Relaxed point defects in Cd2Sn2SbP3 (C2)

Each is one defect in a periodic cell, named by the atoms that it adds and removes. Nearby atoms may have rearranged, and its site needn't be the most stable one. Unless it was free, the lattice is the bulk crystal's, which may come from another functional.

One P vacancy (Cd12P17Sb6Sn12, charge -3), relaxed in r2SCAN+rVV10:
47
Lattice="3.9039 -9.0434 5.4485 3.9039 9.0434 5.4485 -5.465 0 10.9018" pbc="T T T"
P 1.303 -4.469 3.956
P 1.301 1.63 4
Cd -0.668 0.082 4.672
Sb 3.919 -7.344 5.639
Sb 3.738 -1.648 5.551
Cd 1.765 2.967 6.17
Cd 1.454 -3.31 6.29
P -0.208 -1.324 6.85
Sn 4.525 0.105 7.581
Sn 4.514 6.184 7.552
Sn 4.399 -5.467 7.815
P 2.51 7.598 8.145
P 2.564 1.592 8.201
Sn 1.007 -4.838 8.699
Sn 0.533 0.176 8.773
Sn 0.525 6.159 8.796
P -1.453 -4.312 9.507
P 5.115 -1.484 9.484
P -1.423 1.635 9.474
Cd 3.232 -3.407 9.958
Cd -3.362 0.069 10.218
Cd 3.453 2.831 10.294
Sb 1.1 -7.165 10.483
Sb 1.269 -1.492 10.872
Sb 1.309 4.58 10.959
Cd -0.998 -2.978 11.646
Cd 5.557 0.053 11.609
Cd -0.885 2.97 11.682
P 3.774 -4.438 12.334
P -2.894 -1.378 12.349
P -2.769 4.617 12.296
P 3.869 1.757 12.585
Sn 1.812 -5.947 12.922
Sn 1.915 0.213 12.971
Sn 1.744 6.298 13.119
P -0.173 -4.487 13.586
P -0.234 7.795 13.57
P -0.188 1.471 13.673
Sn -2.201 6.286 14.119
Sn -2.162 -5.912 14.237
Sn -2.244 0.117 14.309
P 2.439 -1.426 14.883
Cd 0.566 -3.08 15.62
Cd 0.646 2.985 15.577
Sb -1.549 4.606 16.249
Cd 3.003 0.087 16.905
P 1.038 1.581 17.758

One P vacancy (Cd12P17Sb6Sn12, charge +1), relaxed in r2SCAN+rVV10:
47
Lattice="3.9039 -9.0434 5.4485 3.9039 9.0434 5.4485 -5.465 0 10.9018" pbc="T T T"
P 1.279 -4.46 4.044
P 1.27 1.655 3.994
Cd -0.627 0.048 4.694
Sb 3.811 -1.58 5.505
Sb 3.959 -7.271 5.677
Cd 1.762 2.922 6.16
Cd 1.555 -3.15 6.265
P -0.18 -1.353 6.866
Sn 4.545 0.163 7.548
Sn 4.544 6.178 7.592
Sn 4.453 -5.478 7.816
P 2.537 1.568 8.167
P 2.536 7.598 8.175
Sn 0.637 -5.457 8.493
Sn 0.527 0.169 8.779
Sn 0.525 6.185 8.761
P -1.501 -4.364 9.451
P 5.273 -1.333 9.469
P -1.445 1.638 9.472
Cd 3.523 -3.06 10.16
Cd -3.342 0.059 10.24
Cd 3.315 2.914 10.178
Sb 1.134 -7.258 10.643
Sb 1.222 -1.55 10.849
Sb 1.174 4.582 10.935
Cd -1.027 -3.071 11.628
Cd 5.711 0.054 11.655
Cd -0.981 2.956 11.664
P 3.797 -4.456 12.309
P -2.878 -1.391 12.322
P 3.807 1.655 12.347
Sn 1.796 -5.884 12.972
Sn 1.852 0.145 12.998
Sn 1.74 6.284 13.061
P -0.201 -4.456 13.618
P -0.202 1.499 13.626
P -0.192 7.799 13.615
Sn -2.247 0.132 14.25
Sn -2.125 6.287 14.178
Sn -2.192 -5.889 14.265
P 2.478 -1.383 14.922
Cd 0.62 -3.06 15.606
Cd 0.589 2.963 15.578
Sb -1.563 4.588 16.307
Cd 2.964 0.077 16.994
P 1.114 -4.354 17.779
P 1.049 1.633 17.763

One P vacancy (Cd12P17Sb6Sn12, charge -1), relaxed in r2SCAN+rVV10:
47
Lattice="3.9039 -9.0434 5.4485 3.9039 9.0434 5.4485 -5.465 0 10.9018" pbc="T T T"
P 1.305 -4.423 4.049
P 1.328 1.622 4.019
Cd -0.633 0.073 4.677
Sb 3.78 -1.642 5.571
Sb 3.949 -7.169 5.784
Cd 1.733 2.951 6.192
Cd 1.51 -3.255 6.406
P -0.202 -1.342 6.848
Sn 4.557 0.15 7.566
Sn 4.536 6.168 7.581
Sn 4.5 -5.379 7.995
P 2.538 1.558 8.169
P 2.539 7.596 8.17
Sn 0.568 -5.389 8.342
Sn 0.516 0.157 8.772
Sn 0.537 6.175 8.764
P 5.275 -1.336 9.495
P -1.434 1.647 9.466
Cd 3.552 -3.237 9.941
Cd 3.339 2.94 10.154
Cd -3.377 0.125 10.298
Sb 1.158 -7.174 10.554
Sb 1.271 -1.64 10.768
Sb 1.201 4.599 10.953
Cd -1.01 -3.076 11.604
Cd 5.728 0.084 11.662
Cd -0.954 2.956 11.687
P 3.767 -4.412 12.293
P -2.873 -1.416 12.328
P 3.751 1.611 12.322
P -2.758 4.669 12.365
Sn 1.849 0.068 12.949
Sn 1.798 -5.874 12.953
Sn 1.716 6.325 13.078
P -0.197 -4.463 13.622
P -0.195 1.419 13.621
P -0.195 7.87 13.619
Sn -2.111 6.33 14.163
Sn -2.187 -5.881 14.292
Sn -2.242 0.075 14.292
P 2.478 -1.413 14.919
P 2.363 4.666 14.877
Cd 0.604 -3.066 15.641
Cd 0.561 2.95 15.561
Sb -1.59 4.601 16.286
Cd 3.001 0.14 16.94
P 1.042 1.64 17.779

One Sb vacancy (Cd12P18Sb5Sn12, charge -3), relaxed in r2SCAN+rVV10:
47
Lattice="3.9039 -9.0434 5.4485 3.9039 9.0434 5.4485 -5.465 0 10.9018" pbc="T T T"
P 1.585 -4.636 3.961
P 1.304 1.675 4.056
Cd -0.537 -0.011 4.708
Sb 3.858 -1.469 5.397
Sb 3.934 4.704 5.535
Cd 1.728 -3.215 6.115
Cd 1.788 3.034 6.208
P -0.097 -1.415 6.868
Sn 4.34 -6.279 7.289
Sn 4.572 0.197 7.514
Sn 4.613 6.295 7.757
P 2.538 7.825 8.017
P 2.64 -4.474 8.178
P 2.555 1.583 8.203
Sn 0.561 6.372 8.671
Sn 0.556 -5.73 8.814
Sn 0.514 0.196 8.77
P -1.431 -4.312 9.535
P 5.31 -1.225 9.513
P -1.452 1.682 9.454
Cd 3.402 -2.942 10.111
Cd -3.706 0.455 10.076
Cd 3.43 3.087 10.137
Sb 1.211 4.697 10.819
Sb 1.178 -7.444 10.922
Sb 1.133 -1.467 10.942
Cd 5.934 0.477 11.501
Cd -0.992 3.094 11.612
Cd -1.13 -2.981 11.811
P -2.989 -1.151 12.186
P 3.792 -4.333 12.296
P 3.787 1.742 12.357
Sn 1.785 -5.735 13.043
Sn 1.818 0.245 13.042
Sn 1.794 6.275 13.062
P -0.182 1.674 13.633
P -0.367 -4.621 13.721
P -0.235 7.647 13.668
Sn -2.228 0.251 14.185
Sn -2.251 6.167 14.177
Sn -1.915 -6.602 14.667
P 2.414 -1.405 14.903
Cd 0.556 -3.144 15.618
Cd 0.598 3.056 15.686
Cd 2.879 -0.051 17.06
P 0.883 -4.532 17.784
P 1.077 1.617 17.789

One Sb vacancy (Cd12P18Sb5Sn12, charge -2, atomic moments summing to 0.5 μB), loosely relaxed in r2SCAN+rVV10:
47
Lattice="3.9039 -9.0434 5.4485 3.9039 9.0434 5.4485 -5.465 0 10.9018" pbc="T T T"
P 1.535 -4.521 4.003
P 1.338 1.704 4.027
Cd -0.501 0.05 4.727
Sb 3.917 4.653 5.487
Cd 1.718 -3.116 6.171
Cd 1.752 3.025 6.21
P -0.116 -1.366 6.885
Sn 4.472 -6.209 7.238
Sn 4.552 0.254 7.502
Sn 4.637 6.233 7.679
P 2.655 -4.5 8.126
P 2.585 7.712 8.143
P 2.523 1.607 8.215
Sn 0.551 6.306 8.723
Sn 0.587 -5.749 8.786
Sn 0.481 0.215 8.802
P 5.255 -1.279 9.438
P -1.412 -4.329 9.501
P -1.515 1.693 9.483
Cd 3.371 -2.998 10.076
Cd 3.421 3.11 10.119
Cd -3.677 0.37 10.176
Sb 1.177 -7.442 10.914
Sb 1.142 -1.485 10.919
Sb 1.207 4.671 10.879
Cd 5.651 0.031 11.606
Cd -0.996 3.086 11.631
Cd -1.102 -3.004 11.77
P -2.957 -1.192 12.222
P 3.777 -4.333 12.3
P 3.829 1.725 12.306
Sn 1.777 -5.741 13.037
Sn 1.844 0.221 13.007
Sn 1.791 6.303 13.073
P -0.162 1.641 13.607
P -0.334 -4.567 13.71
P -0.236 7.7 13.68
Sn -2.207 0.237 14.213
Sn -2.221 6.193 14.173
Sn -1.988 -6.417 14.63
P 2.459 -1.364 14.91
Cd 0.606 -3.085 15.589
Cd 0.615 3.048 15.628
Sb -1.576 -1.463 16.322
Cd 2.862 0.008 17.083
P 0.948 -4.444 17.767
P 1.055 1.684 17.779

One Sb vacancy (Cd12P18Sb5Sn12, charge -4, atomic moments summing to 0.5 μB), relaxed in r2SCAN+rVV10:
47
Lattice="3.9039 -9.0434 5.4485 3.9039 9.0434 5.4485 -5.465 0 10.9018" pbc="T T T"
P 1.589 -4.598 3.953
P 1.271 1.681 4.003
Cd -0.551 -0.011 4.699
Sb 3.859 -1.468 5.407
Sb 3.931 4.742 5.524
Cd 1.72 -3.208 6.121
Cd 1.8 3.034 6.158
P -0.1 -1.41 6.867
Sn 4.29 -6.321 7.175
Sn 4.583 0.188 7.531
Sn 4.575 6.316 7.785
P 2.484 7.821 8.027
P 2.631 -4.505 8.157
P 2.558 1.594 8.179
Sn 0.556 6.34 8.691
Sn 0.548 -5.755 8.788
Sn 0.509 0.215 8.767
P -1.433 -4.333 9.541
P 5.304 -1.237 9.527
P -1.481 1.675 9.462
Cd 3.402 -2.96 10.088
Cd -3.756 0.438 10.14
Cd 3.451 3.084 10.132
Sb 1.207 4.653 10.846
Sb 1.171 -7.44 10.922
Sb 1.143 -1.456 10.93
Cd 6.083 0.494 11.483
Cd -1.025 3.094 11.624
Cd -1.113 -2.976 11.805
P -2.985 -1.167 12.206
P 3.796 -4.347 12.284
P 3.824 1.699 12.332
Sn 1.789 -5.733 13.042
Sn 1.83 0.258 13.034
Sn 1.797 6.262 13.069
P -0.194 1.669 13.645
P -0.344 -4.596 13.706
P -0.195 7.674 13.677
Sn -2.231 6.202 14.142
Sn -2.242 0.251 14.197
Sn -1.887 -6.568 14.751
P 2.416 -1.396 14.902
Cd 0.57 -3.144 15.626
Cd 0.579 3.047 15.717
Cd 2.873 -0.044 17.069
P 0.868 -4.51 17.804
P 1.086 1.628 17.837

One Cd vacancy (Cd11P18Sb6Sn12, charge -2), loosely relaxed in r2SCAN+rVV10:
47
Lattice="3.9039 -9.0434 5.4485 3.9039 9.0434 5.4485 -5.465 0 10.9018" pbc="T T T"
P 1.282 -4.338 4.013
P 1.08 1.544 3.98
Sb 3.856 -1.429 5.412
Sb 3.881 -7.435 5.464
Sb 3.843 4.619 5.504
Cd 1.659 2.92 6.092
Cd 1.586 -2.891 6.207
P -0.303 -1.195 6.76
Sn 4.533 -5.789 7.614
Sn 4.584 0.192 7.555
Sn 4.434 6.344 7.628
P 2.479 -4.388 8.131
P 2.548 1.593 8.148
P 2.519 7.792 8.417
Sn 0.513 0.168 8.739
Sn 0.55 6.262 8.72
Sn 0.598 -5.926 8.899
P -1.4 -4.427 9.508
P 5.221 -1.353 9.494
P -1.413 1.661 9.488
Cd 3.339 -3.038 10.145
Cd -3.305 0.015 10.16
Cd 3.325 3.025 10.151
Sb 1.726 -7.765 10.756
Sb 1.174 -1.425 10.916
Sb 1.155 4.621 10.895
Cd -1.016 -3.014 11.658
Cd 5.655 -0.049 11.738
Cd -1.006 3.036 11.653
P 3.749 -4.413 12.319
P -2.893 -1.359 12.337
P 3.783 1.674 12.334
Sn 1.796 -5.955 12.926
Sn 1.816 0.24 13.042
Sn 1.877 6.222 13.063
P -0.161 -4.472 13.6
P -0.214 1.629 13.649
P -0.172 7.615 13.623
Sn -2.217 -5.8 14.218
Sn -2.292 0.286 14.215
Sn -2.194 6.239 14.222
P 2.486 -1.338 14.931
Cd 0.6 -2.984 15.568
Cd 0.572 3.045 15.653
Cd 3.178 0.098 17.034
P 1.021 -4.341 17.757
P 1.136 1.624 17.763

One Sn vacancy (Cd12P18Sb6Sn11, charge -4), loosely relaxed in r2SCAN+rVV10:
47
Lattice="3.9039 -9.0434 5.4485 3.9039 9.0434 5.4485 -5.465 0 10.9018" pbc="T T T"
P 1.225 1.687 3.698
P 1.361 -4.41 4.028
Cd -0.458 0.047 4.675
Sb 3.794 4.64 5.386
Cd 1.655 2.869 5.957
Sb 4.123 -6.937 6.073
Cd 1.773 -3.087 6.305
P -0.122 -1.347 6.866
Sn 4.554 0.19 7.589
Sn 4.568 6.173 7.573
P 2.682 -4.679 8.05
P 2.525 1.64 8.117
P 2.565 7.624 8.154
Sn 0.557 -5.697 8.736
Sn 0.552 6.21 8.698
Sn 0.514 0.231 8.775
P -1.516 -4.385 9.478
P 5.273 -1.324 9.512
P -1.462 1.656 9.501
Cd 3.354 -3.107 9.927
Cd 3.348 3.026 10.165
Cd -3.582 0.198 10.314
Sb 1.167 -7.453 10.84
Sb 1.237 -1.458 10.869
Sb 1.134 4.606 10.914
Cd -0.983 -3.022 11.636
Cd 5.963 0.176 11.579
Cd -1.154 3.115 11.704
P 3.76 -4.409 12.245
P -2.859 -1.391 12.323
P 3.827 1.645 12.336
Sn 1.8 -5.841 13.017
Sn 1.827 0.225 13.01
Sn 1.791 6.294 13.051
P -0.218 -4.458 13.628
P -0.236 1.562 13.606
P -0.172 7.734 13.699
Sn -2.206 6.23 14.032
Sn -2.292 0.179 14.28
Sn -2.115 -6 14.424
P 2.49 -1.388 14.894
Cd 0.49 3.011 15.614
Cd 0.71 -3.143 15.685
Sb -1.505 -1.492 16.357
Cd 2.914 0.003 17.086
P 1.04 1.664 17.79
P 0.773 -4.481 17.851

One Sn vacancy (Cd12P18Sb6Sn11, charge -3, atomic moments summing to 0.5 μB), loosely relaxed in r2SCAN+rVV10:
47
Lattice="3.9039 -9.0434 5.4485 3.9039 9.0434 5.4485 -5.465 0 10.9018" pbc="T T T"
P 1.212 1.675 3.718
P 1.329 -4.401 4.011
Cd -0.465 0.016 4.677
Sb 3.836 4.617 5.361
Cd 1.66 2.902 5.962
Cd 1.751 -3.061 6.224
Sb 4.09 -6.863 6.333
P -0.121 -1.352 6.874
Sn 4.556 6.173 7.548
Sn 4.544 0.2 7.598
P 2.677 -4.731 7.92
P 2.493 1.638 8.108
P 2.56 7.614 8.147
Sn 0.546 -5.784 8.677
Sn 0.543 6.211 8.691
Sn 0.493 0.224 8.786
P -1.469 -4.397 9.456
P 5.285 -1.309 9.523
P -1.476 1.703 9.509
Cd 3.445 -3.176 9.869
Cd 3.316 3.039 10.135
Cd -3.503 0.221 10.356
Sb 1.171 -7.464 10.83
Sb 1.254 -1.536 10.812
Sb 1.125 4.627 10.922
Cd -0.988 -3.041 11.635
Cd 5.937 0.192 11.615
Cd -1.141 3.141 11.727
P 3.745 -4.404 12.231
P -2.864 -1.371 12.326
P 3.783 1.61 12.275
Sn 1.772 -5.822 12.999
Sn 1.815 0.159 12.976
Sn 1.789 6.306 13.06
P -0.217 1.549 13.586
P -0.247 -4.461 13.652
P -0.163 7.782 13.727
Sn -2.183 6.259 14.053
Sn -2.279 0.196 14.279
Sn -2.137 -5.997 14.512
P 2.494 -1.384 14.898
Cd 0.55 2.976 15.611
Cd 0.714 -3.131 15.68
Sb -1.503 -1.477 16.355
Cd 2.898 0.018 17.092
P 1.042 1.675 17.843
P 0.8 -4.438 17.864

One interstitial P atom (Cd12P19Sb6Sn12, charge +1), loosely relaxed in r2SCAN+rVV10:
49
Lattice="3.9039 -9.0434 5.4485 3.9039 9.0434 5.4485 -5.465 0 10.9018" pbc="T T T"
P 1.281 1.71 3.934
P 1.304 -4.333 4.038
Cd -0.643 0.144 4.515
Sb 3.872 -7.443 5.437
Cd 1.822 2.907 6.12
Cd 1.705 -2.933 6.202
P -0.041 -1.09 6.7
P -0.039 4.602 6.834
Sn 4.508 -5.751 7.519
Sn 4.513 6.206 7.573
Sn 4.448 0.104 7.663
P 2.46 -4.405 8.141
P 2.506 7.619 8.088
P 2.565 1.657 8.198
Sn 0.522 0.304 8.744
Sn 0.542 6.197 8.735
Sn 0.402 -5.716 8.787
P -1.364 -3.875 9.438
P -1.389 1.753 9.53
P 5.14 -1.4 9.555
Cd 3.35 -3.125 10.148
Cd -3.282 0.115 10.103
Cd 3.363 3.061 10.168
Sb 1.205 -1.464 10.774
Sb 1.067 -7.429 10.856
Sb 1.212 4.656 10.926
Cd 5.56 0.084 11.643
Cd -0.974 -2.824 11.829
Cd -0.964 3.122 11.784
P -3.003 -1.361 12.241
P 3.68 1.715 12.355
Sn 1.906 6.56 12.84
Sn 1.806 0.119 12.932
Sn 1.858 -5.85 12.993
P -0.343 1.312 13.487
P -0.16 -4.438 13.595
P -0.191 7.724 13.608
Sn -2.202 -5.772 14.234
Sn -2.371 0.075 14.18
Sn -2.222 6.332 14.198
P 0.587 4.304 14.548
P 2.484 -1.391 14.853
Cd 0.636 -3.022 15.568
Cd 0.473 2.094 15.725
Sb -1.374 4.601 16.232
Sb -1.549 -1.461 16.339
Cd 2.882 -0.057 17.036
P 1.017 -4.301 17.773
P 1.016 1.468 18.007

One interstitial P atom (Cd12P19Sb6Sn12, charge +3), loosely relaxed in r2SCAN+rVV10:
49
Lattice="3.9039 -9.0434 5.4485 3.9039 9.0434 5.4485 -5.465 0 10.9018" pbc="T T T"
P 1.326 2.145 3.853
P 1.335 -4.421 4.008
Cd -0.862 -0.772 5.02
Sb 3.831 -1.474 5.474
Cd 1.746 -3.169 6.221
Cd 1.726 3.15 6.261
Sn 4.914 -5.431 7.152
P -0.051 -1.585 7.186
Sn 4.577 0.184 7.565
Sn 4.545 6.198 7.572
P 2.557 1.603 8.09
P 2.533 7.65 8.126
P 2.703 -4.863 8.509
Sn 0.196 -5.758 8.722
P 3.035 -7.054 8.813
Sn 0.576 0.269 8.842
Sn 0.494 6.283 8.79
P 5.234 -1.286 9.526
P -1.392 1.709 9.48
Cd 3.335 3.026 10.038
Cd 3.426 -2.979 10.187
Cd -3.222 0.083 10.21
Sb 1.334 -7.408 10.801
Sb 1.174 -1.481 10.872
Sb 1.241 4.645 10.895
Cd -0.915 3.062 11.642
Cd -1.034 -2.952 11.696
Cd 5.583 0.164 11.697
P -2.931 -1.351 12.328
P 3.622 1.72 12.26
P 3.774 -4.3 12.359
Sn 1.865 -5.774 13.042
Sn 1.699 0.23 12.969
Sn 1.712 6.188 13.138
P -0.18 -4.432 13.573
P -0.359 1.563 13.623
P -0.127 7.784 13.667
Sn -2.166 -5.842 14.171
Sn -2.408 0.182 14.249
Sn -2.128 6.397 14.27
P 2.489 -1.238 14.851
P 2.256 4.667 15.064
Cd 0.587 -2.832 15.393
Cd 0.5 2.87 15.607
Sb -1.519 -7.404 16.35
Sb -1.549 4.609 16.304
Cd 2.892 -0.077 17.061
P 1.368 -3.998 17.585
P 1.086 1.619 17.747

One interstitial P atom (Cd12P19Sb6Sn12, charge -1), loosely relaxed in r2SCAN+rVV10:
49
Lattice="3.9039 -9.0434 5.4485 3.9039 9.0434 5.4485 -5.465 0 10.9018" pbc="T T T"
P 1.305 -4.427 3.972
P 1.481 1.558 3.969
Cd -0.576 0.13 4.551
Sb 3.668 4.557 5.424
Sb 3.937 -7.417 5.543
Sb 3.955 -1.636 5.537
Cd 1.551 -2.951 6.06
Cd 1.568 2.882 6.23
P -0.269 -1.239 6.746
Sn 4.566 0.189 7.543
Sn 4.548 6.155 7.504
Sn 4.88 -5.77 7.563
P 2.514 1.51 8.169
P 2.551 7.545 8.197
P 1.62 -3.926 8.391
Sn 0.024 -5.775 8.746
Sn 0.53 0.056 8.763
Sn 0.54 6.187 8.926
P 3.27 -5.006 9.238
P 5.578 -1.047 9.505
P -1.368 1.596 9.487
Cd 3.385 2.935 10.105
Cd -3.276 0.017 10.216
Cd 4.057 -2.855 10.288
Sb 1.343 -1.939 10.557
Sb 1.121 -7.387 10.763
Sb 1.281 4.539 10.98
Cd -0.982 -3.145 11.599
Cd -0.839 2.882 11.678
Cd 5.642 0.159 11.898
P -2.823 -1.469 12.302
P 3.586 1.598 12.309
P -2.575 4.704 12.267
P 3.789 -4.36 12.475
Sn 1.749 -0.102 12.792
Sn 1.837 -5.885 13.007
Sn 1.774 6.3 13.029
P -0.173 -4.488 13.634
P -0.176 1.352 13.595
P -0.157 7.761 13.601
Sn -2.187 -5.874 14.22
Sn -2.079 6.29 14.184
Sn -2.147 -0.014 14.275
P 2.511 -1.337 14.915
P 2.013 4.685 14.972
Cd 0.279 2.899 15.547
Cd 0.738 -3.053 15.562
Cd 2.899 0.086 17.053
P 0.995 1.694 17.715

One interstitial P atom (Cd12P19Sb6Sn12, charge -3), loosely relaxed in r2SCAN+rVV10:
49
Lattice="3.9039 -9.0434 5.4485 3.9039 9.0434 5.4485 -5.465 0 10.9018" pbc="T T T"
P 1.272 -4.277 4.038
P 1.16 1.482 4.037
Cd -0.599 -0.297 4.669
Cd 1.641 3.138 5.987
Cd 2.217 -3.024 6.115
P 0.382 -1.364 6.784
Sn 4.422 6.049 7.365
Sn 4.51 -6.028 7.525
Sn -1.508 -2.863 7.524
Sn 4.33 0.273 7.525
P 2.446 1.817 8.045
P 2.539 -4.572 8.125
P 2.423 7.51 8.062
Sn 0.571 0.294 8.714
Sn 0.544 -5.942 8.789
Sn 0.515 6.094 8.941
P 4.769 -1.256 9.441
P -1.348 -4.413 9.548
P -1.402 1.707 9.477
Cd 3.07 -3.087 10.116
Cd -3.205 -0.12 10.074
Cd 3.411 3.001 10.111
Sb 1.1 -7.709 10.903
Sb 1.106 -1.291 10.908
Sb 1.252 4.451 11.065
Cd 5.383 0.022 11.62
Cd -0.999 -2.945 11.673
Cd -1.184 3.071 11.688
P 3.649 -4.36 12.327
P -2.983 -1.407 12.315
P 3.609 1.685 12.327
P -0.788 6.671 12.454
P -2.953 4.563 12.79
Sn 1.76 -5.923 12.968
P 0.794 8.045 13.083
Sn 1.856 0.002 13.302
P -0.249 1.53 13.49
P -0.216 -4.469 13.634
Sn -2.299 -5.789 14.249
Sn -2.252 0.184 14.19
Cd 0.37 3.238 15.292
P 2.567 -1.777 15.821
Sb -1.872 4.853 15.773
Cd 0.676 -3.586 15.863
Sb -1.618 -7.639 16.241
Sb -1.173 -1.396 16.203
Cd 2.435 0.461 17.01
P 0.636 1.995 17.716
Sn 1.835 -1.553 20.062

One interstitial P atom (Cd12P19Sb6Sn12, charge +2, atomic moments summing to 0.5 μB), loosely relaxed in r2SCAN+rVV10:
49
Lattice="3.9039 -9.0434 5.4485 3.9039 9.0434 5.4485 -5.465 0 10.9018" pbc="T T T"
P 1.349 -4.407 4.001
P 1.218 1.99 3.958
Cd -0.701 -0.579 4.969
Sb 3.858 4.61 5.39
Sb 3.795 -1.482 5.475
Cd 1.803 -3.29 6.303
Cd 1.696 3.116 6.28
P -0.017 -1.585 7.118
Sn 4.937 -5.485 7.283
Sn 4.577 0.188 7.552
Sn 4.531 6.181 7.556
P 2.563 1.598 8.116
P 2.548 7.64 8.144
P 2.666 -4.737 8.378
Sn 0.199 -5.719 8.766
Sn 0.573 0.236 8.818
Sn 0.514 6.275 8.787
P 2.96 -6.998 8.872
P 5.245 -1.262 9.527
P -1.381 1.699 9.482
Cd 3.423 -2.98 10.127
Cd 3.372 3.016 10.061
Cd -3.241 0.084 10.192
Sb 1.315 -7.411 10.844
Sb 1.182 -1.483 10.871
Sb 1.253 4.629 10.881
Cd -0.89 3.047 11.646
Cd -1.029 -2.974 11.658
Cd 5.62 0.182 11.731
P 3.767 -4.284 12.337
P -2.933 -1.376 12.301
P 3.631 1.729 12.3
Sn 1.713 0.223 12.971
Sn 1.876 -5.766 13.057
Sn 1.734 6.226 13.082
P -0.177 -4.425 13.568
P -0.359 1.54 13.626
P -0.13 7.79 13.637
Sn -2.161 -5.838 14.173
Sn -2.41 0.152 14.228
Sn -2.132 6.404 14.247
P 2.483 -1.268 14.851
P 2.202 4.693 15.026
Cd 0.561 -2.842 15.426
Cd 0.456 2.892 15.603
Sb -1.498 -7.376 16.365
Cd 2.887 -0.055 17.034
P 1.364 -4.038 17.599
P 1.081 1.635 17.734

One interstitial P atom (Cd12P19Sb6Sn12, charge -2, atomic moments summing to 0.5 μB), loosely relaxed in r2SCAN+rVV10:
49
Lattice="3.9039 -9.0434 5.4485 3.9039 9.0434 5.4485 -5.465 0 10.9018" pbc="T T T"
P 1.306 -4.315 4.024
P 1.172 1.515 4.052
Cd -0.574 -0.255 4.717
Sb 3.778 -7.685 5.313
Cd 1.624 3.208 5.983
Cd 2.201 -3.026 6.097
P 0.377 -1.365 6.811
Sn 4.448 6.103 7.436
Sn 4.507 -6.078 7.492
Sn -1.516 -2.842 7.515
Sn 4.325 0.303 7.497
P 2.432 1.839 8.027
P 2.569 -4.577 8.093
P 2.427 7.53 8.131
Sn 0.543 -5.897 8.723
Sn 0.559 0.31 8.73
Sn 0.538 6.092 8.998
P -1.337 -4.387 9.526
P 4.729 -1.21 9.464
P -1.453 1.68 9.468
Cd 3.069 -3.104 10.11
Cd -3.263 -0.133 10.116
Cd 3.457 2.957 10.103
Sb 1.162 -7.59 10.841
Sb 1.127 -1.271 10.923
Sb 1.3 4.401 11.066
Cd -1.174 3.053 11.65
Cd -0.995 -2.924 11.663
Cd 5.375 -0.008 11.68
P -2.961 -1.39 12.343
P 3.606 1.665 12.328
P 3.639 -4.304 12.374
P -0.783 6.519 12.501
P -2.982 4.514 12.732
Sn 1.757 -5.89 12.985
P 0.695 7.988 13.167
Sn 1.837 0.027 13.334
P -0.256 1.559 13.481
P -0.23 -4.455 13.616
Sn -2.278 -5.823 14.203
Sn -2.245 0.22 14.202
Cd 0.399 3.244 15.281
Cd 0.623 -3.575 15.854
P 2.585 -1.846 15.896
Sb -1.795 4.891 15.885
Sb -1.193 -1.393 16.201
Cd 2.527 0.512 16.838
P 0.689 1.948 17.673
Sn 1.714 -1.69 19.93

One interstitial Sb atom (Cd12P18Sb7Sn12, charge +1), loosely relaxed in r2SCAN+rVV10:
49
Lattice="3.9039 -9.0434 5.4485 3.9039 9.0434 5.4485 -5.465 0 10.9018" pbc="T T T"
P 1.297 1.702 4.055
P 1.272 -4.559 4.206
Cd -0.525 0.017 4.667
Sb 3.887 -1.457 5.468
Cd 1.682 -2.975 6.207
Cd 1.684 3.143 6.172
P -0.231 -1.375 6.801
Sn 4.594 0.282 7.495
Sn 4.442 -5.758 7.678
Sn 4.431 6.012 7.788
P 2.592 1.645 8.045
P 2.454 -4.347 8.213
P 2.513 7.551 8.253
Sn 0.544 0.28 8.54
Sn 0.437 6.207 8.721
Sn 0.474 -5.782 8.762
P -0.748 2.408 9.086
P -1.449 -4.3 9.41
P 5.153 -1.138 9.507
Cd 3.183 -2.694 10.031
Cd -3.515 -1.038 10.243
Cd 3.28 2.841 10.173
Sb 0.913 4.282 10.708
Sb 1.179 -7.467 10.824
Sb 0.935 -1.251 10.837
Sb -2.263 1.337 10.76
Cd -1.08 -3.014 11.635
Cd 5.77 -0.025 11.721
P 3.761 -4.128 12.072
P 3.856 1.624 12.334
Cd -1.073 3.359 12.454
P -3.004 -1.584 12.622
Sn 1.803 -5.578 12.709
Sn 1.767 6.068 12.777
Sn 1.839 0.233 13.009
P -0.303 7.445 13.431
P -0.193 -4.358 13.601
P -0.08 1.572 13.929
Sn -2.144 -5.809 14.272
Sn -2.214 0.234 14.283
Sn -2.383 6.33 14.301
P 2.469 -1.332 14.919
Cd 0.617 -2.967 15.581
Cd 0.727 3.117 15.775
Sb -1.554 4.63 16.346
Sb -1.291 -7.436 16.37
Cd 2.921 0.056 17.074
P 1.129 1.7 17.833
P 0.826 -4.204 17.88

One interstitial Sb atom (Cd12P18Sb7Sn12, charge +3), loosely relaxed in r2SCAN+rVV10:
49
Lattice="3.9039 -9.0434 5.4485 3.9039 9.0434 5.4485 -5.465 0 10.9018" pbc="T T T"
P 1.363 1.9 3.873
P 1.306 -4.347 4.025
Cd -0.792 -0.544 5.096
Sb 3.817 4.607 5.437
Sb 3.812 -1.455 5.468
Cd 1.638 3.066 6.243
Cd 1.776 -3.189 6.277
P -0.031 -1.554 7.188
Sn 4.993 -5.517 7.307
Sn 4.521 0.236 7.526
Sn 4.565 6.23 7.558
P 2.613 -4.678 8.226
P 2.534 1.641 8.158
P 2.549 7.687 8.161
Sb 2.808 -7.453 8.353
Sn 0.486 6.288 8.828
Sn 0.23 -5.665 8.862
Sn 0.57 0.257 8.876
P 5.144 -1.419 9.35
P -1.395 1.701 9.518
P -1.673 -4.295 9.636
Cd 3.332 -3.095 10.117
Cd 3.4 3.009 10.127
Cd -3.195 0.03 10.204
Sb 1.157 -7.41 10.938
Sb 1.216 -1.464 10.916
Sb 1.292 4.65 10.915
Cd 5.496 -0.107 11.448
Cd -0.851 3.051 11.643
Cd -0.977 -2.957 11.737
P -2.879 -1.354 12.323
P 3.756 -4.29 12.364
P 3.771 1.723 12.362
Sn 1.801 0.239 13.006
Sn 1.862 -5.771 13.096
Sn 1.725 6.25 13.126
P -0.191 -4.441 13.636
P -0.246 1.59 13.631
P -0.162 7.786 13.66
Sn -2.23 -5.79 14.206
Sn -2.259 0.171 14.217
Sn -2.114 6.355 14.252
P 2.473 -1.262 14.911
Cd 0.561 -2.85 15.461
Cd 0.473 2.949 15.646
Sb -1.485 -7.411 16.354
Cd 2.845 -0.011 17.092
P 1.387 -4.061 17.602
P 1.039 1.662 17.787
